Relaxed structures: F-43m BN(110) on Pnma Bi2S3(100)

9 cells of BN(110) on 2 of Bi2S3(100), with [1-1-4] along [010]; the film is strained by +4.1% and +2.5% in the plane and −0.6% along its normal. The learned potential PET-MAD placed the film on the substrate, for up to three pairs of terminations. DFT then relaxed up to 6 Å on each side of the interface, with the rest of the substrate held and the rest of the film rigid, and the same atoms of each slab alone.

The strained slab of F-43m BN(110) alone (99 B and 99 N atoms), relaxed in r2SCAN+rVV10:
198
Lattice="7.9724 0 0 0 11.1017 0 0 0 25.6" pbc="T T F"
N 3.823 0.24 6.514
N 7.367 1.475 6.515
N 2.939 2.709 6.515
N 6.48 3.942 6.514
N 2.052 5.177 6.515
N 5.595 6.409 6.512
N 1.162 7.642 6.512
N 4.709 8.876 6.514
N 0.28 10.109 6.515
B 0.462 0.462 6.708
B 4.005 1.695 6.709
B 7.548 2.93 6.709
B 3.119 4.163 6.708
B 6.663 5.396 6.707
B 2.232 6.632 6.706
B 5.776 7.863 6.708
B 1.347 9.096 6.707
B 4.89 10.33 6.71
N 1.552 0.844 7.693
B 6.389 1.14 7.673
N 5.094 2.078 7.696
B 1.961 2.372 7.671
N 0.666 3.31 7.695
B 5.503 3.607 7.672
N 4.208 4.544 7.695
B 1.077 4.838 7.673
N 7.753 5.775 7.693
B 4.62 6.072 7.671
N 3.324 7.007 7.693
B 0.188 7.304 7.672
N 6.867 8.244 7.694
B 3.73 8.537 7.67
N 2.437 9.477 7.693
B 7.275 9.774 7.672
N 5.981 10.712 7.695
B 2.846 11.006 7.672
N 3.735 0.217 9.011
B 0.633 0.519 9.022
N 7.28 1.449 9.012
B 4.173 1.755 9.024
N 2.848 2.684 9.011
B 7.717 2.988 9.024
N 6.393 3.918 9.011
B 3.288 4.222 9.024
N 1.964 5.152 9.012
B 6.832 5.457 9.023
N 5.506 6.384 9.011
B 2.404 6.689 9.023
N 1.078 7.617 9.011
B 5.945 7.923 9.024
N 4.618 8.851 9.008
B 1.518 9.155 9.023
N 0.193 10.082 9.011
B 5.06 10.389 9.023
N 1.53 0.835 10.268
B 6.404 1.143 10.268
N 5.073 2.069 10.268
B 1.975 2.376 10.268
N 0.644 3.302 10.268
B 5.518 3.61 10.268
N 4.187 4.536 10.268
B 1.089 4.843 10.268
N 7.731 5.769 10.268
B 4.632 6.077 10.268
N 3.301 7.003 10.268
B 0.203 7.31 10.268
N 6.845 8.236 10.268
B 3.746 8.544 10.268
N 2.415 9.47 10.268
B 7.29 9.777 10.268
N 5.959 10.703 10.268
B 2.86 11.011 10.268
N 3.744 0.218 11.537
B 0.646 0.526 11.537
N 7.287 1.452 11.537
B 4.189 1.76 11.537
N 2.858 2.685 11.537
B 7.732 2.993 11.537
N 6.402 3.919 11.537
B 3.303 4.227 11.537
N 1.973 5.153 11.537
B 6.847 5.46 11.537
N 5.516 6.386 11.537
B 2.417 6.694 11.537
N 1.087 7.62 11.537
B 5.961 7.927 11.537
N 4.63 8.853 11.537
B 1.532 9.161 11.537
N 0.201 10.087 11.537
B 5.075 10.394 11.537
N 1.53 0.835 12.806
B 6.404 1.143 12.806
N 5.073 2.069 12.806
B 1.975 2.376 12.806
N 0.644 3.302 12.806
B 5.518 3.61 12.806
N 4.187 4.536 12.806
B 1.089 4.843 12.806
N 7.731 5.769 12.806
B 4.632 6.077 12.806
N 3.301 7.003 12.806
B 0.203 7.31 12.806
N 6.845 8.236 12.806
B 3.746 8.544 12.806
N 2.415 9.47 12.806
B 7.29 9.777 12.806
N 5.959 10.703 12.806
B 2.86 11.011 12.806
N 3.744 0.218 14.075
B 0.646 0.526 14.075
N 7.287 1.452 14.075
B 4.189 1.76 14.075
N 2.858 2.685 14.075
B 7.732 2.993 14.075
N 6.402 3.919 14.075
B 3.303 4.227 14.075
N 1.973 5.153 14.075
B 6.847 5.46 14.075
N 5.516 6.386 14.075
B 2.417 6.694 14.075
N 1.087 7.62 14.075
B 5.961 7.927 14.075
N 4.63 8.853 14.075
B 1.532 9.161 14.075
N 0.201 10.087 14.075
B 5.075 10.394 14.075
N 1.53 0.835 15.344
B 6.404 1.143 15.344
N 5.073 2.069 15.344
B 1.975 2.376 15.344
N 0.644 3.302 15.344
B 5.518 3.61 15.344
N 4.187 4.536 15.344
B 1.089 4.843 15.344
N 7.731 5.769 15.344
B 4.632 6.077 15.344
N 3.301 7.003 15.344
B 0.203 7.31 15.344
N 6.845 8.236 15.344
B 3.746 8.544 15.344
N 2.415 9.47 15.344
B 7.29 9.777 15.344
N 5.959 10.703 15.344
B 2.86 11.011 15.344
N 3.742 0.218 16.599
B 0.639 0.523 16.585
N 7.285 1.451 16.599
B 4.182 1.757 16.585
N 2.856 2.685 16.599
B 7.726 2.99 16.585
N 6.399 3.918 16.599
B 3.296 4.224 16.585
N 1.97 5.152 16.599
B 6.84 5.458 16.585
N 5.514 6.385 16.599
B 2.411 6.691 16.585
N 1.085 7.619 16.599
B 5.954 7.925 16.585
N 4.628 8.852 16.599
B 1.525 9.158 16.585
N 0.199 10.086 16.599
B 5.068 10.392 16.585
N 1.559 0.844 17.92
B 6.398 1.14 17.931
N 5.103 2.078 17.92
B 1.969 2.374 17.931
N 0.673 3.311 17.92
B 5.512 3.607 17.931
N 4.217 4.545 17.92
B 1.083 4.841 17.931
N 7.76 5.778 17.92
B 4.627 6.074 17.931
N 3.331 7.012 17.92
B 0.198 7.308 17.931
N 6.874 8.245 17.92
B 3.741 8.541 17.931
N 2.445 9.479 17.92
B 7.284 9.775 17.931
N 5.988 10.713 17.92
B 2.855 11.008 17.931
B 0.459 0.461 18.893
B 4.002 1.694 18.893
B 7.546 2.928 18.893
B 3.117 4.161 18.893
B 6.66 5.395 18.893
B 2.231 6.628 18.893
B 5.774 7.862 18.893
B 1.345 9.095 18.893
B 4.888 10.329 18.893
N 3.826 0.241 19.096
N 7.37 1.474 19.096
N 2.941 2.708 19.096
N 6.484 3.941 19.096
N 2.055 5.175 19.096
N 5.598 6.408 19.096
N 1.169 7.642 19.096
N 4.712 8.875 19.096
N 0.283 10.109 19.096
